Relaxed point defects in Ti3ON (R3c)

Each is one defect in a periodic cell, named by the atoms that it adds and removes. Nearby atoms may have rearranged, and its site needn't be the most stable one. Unless it was free, the lattice is the bulk crystal's, which may come from another functional.

One N vacancy (N15O16Ti48), relaxed in r2SCAN:
79
Lattice="5.1613 8.9396 0 0 -17.8791 0 0 -29.7985 -9.6333" pbc="T T T"
Ti 1.717 -44.661 -9.632
Ti 1.69 -38.759 -9.632
Ti 4.323 -37.267 -9.622
Ti 1.725 -35.721 -9.632
Ti 1.753 -32.794 -9.632
Ti 1.693 -29.808 -9.622
Ti 4.331 -28.331 -9.632
Ti 4.267 -25.343 -9.632
Ti 4.307 -22.32 -9.622
N 0 -35.758 -8.503
N 2.585 -31.29 -8.505
N 2.578 -22.352 -8.505
N 5.16 -17.875 -8.505
O 0.004 -38.739 -8.328
O 2.579 -34.264 -8.328
O 0 -29.799 -8.322
O 2.578 -25.332 -8.328
Ti 0.859 -37.215 -7.219
Ti 0.832 -34.286 -7.219
Ti 3.441 -32.742 -7.228
Ti 0.892 -31.302 -7.228
Ti 3.415 -29.816 -7.226
Ti 0.856 -28.274 -7.228
Ti 3.47 -26.834 -7.219
Ti 0.829 -25.347 -7.228
Ti 3.438 -23.808 -7.226
Ti 0.892 -22.367 -7.228
Ti 3.413 -20.88 -7.228
Ti 3.469 -17.892 -7.226
N 0.001 -32.767 -6.09
N 2.57 -28.314 -6.09
N 0 -23.839 -6.1
N 2.59 -19.376 -6.09
O 0 -35.758 -5.919
O 2.57 -31.288 -5.924
O 0.005 -26.828 -5.924
O 2.586 -22.34 -5.924
Ti 1.735 -26.857 -4.808
Ti 4.296 -25.299 -4.812
Ti 1.691 -23.863 -4.821
Ti 4.296 -22.414 -4.779
Ti 1.746 -20.827 -4.808
Ti 4.248 -19.332 -4.779
Ti 1.749 -17.889 -4.812
Ti 4.295 -16.351 -4.821
Ti 1.68 -14.893 -4.808
Ti 4.337 -13.423 -4.821
Ti 1.779 -11.892 -4.779
Ti 4.278 -10.449 -4.812
N 0.006 -20.861 -3.685
N 2.579 -16.383 -3.685
N 2.576 -7.454 -3.685
O 0 -23.839 -3.513
O 2.555 -19.362 -3.505
O 0.007 -14.926 -3.505
O 2.6 -10.411 -3.505
Ti 0.853 -22.315 -2.402
Ti 0.824 -19.389 -2.405
Ti 3.438 -17.858 -2.413
Ti 0.896 -16.411 -2.405
Ti 3.415 -14.923 -2.402
Ti 0.881 -13.398 -2.421
Ti 3.461 -11.928 -2.413
Ti 0.839 -10.417 -2.421
Ti 3.442 -8.898 -2.405
Ti 0.893 -7.46 -2.402
Ti 3.424 -5.973 -2.413
Ti 3.44 -3.004 -2.421
N 0 -17.879 -1.268
N 2.583 -13.402 -1.28
N 2.585 -4.476 -1.28
N 5.154 -0.001 -1.28
O 0 -11.919 -1.209
O 2.581 -16.39 -1.1
O 5.16 -11.92 -1.1
O 2.581 -7.449 -1.1
Ti 1.739 -11.942 -0.01
Ti 4.272 -4.474 -0.01
Ti 4.312 -1.462 -0.01
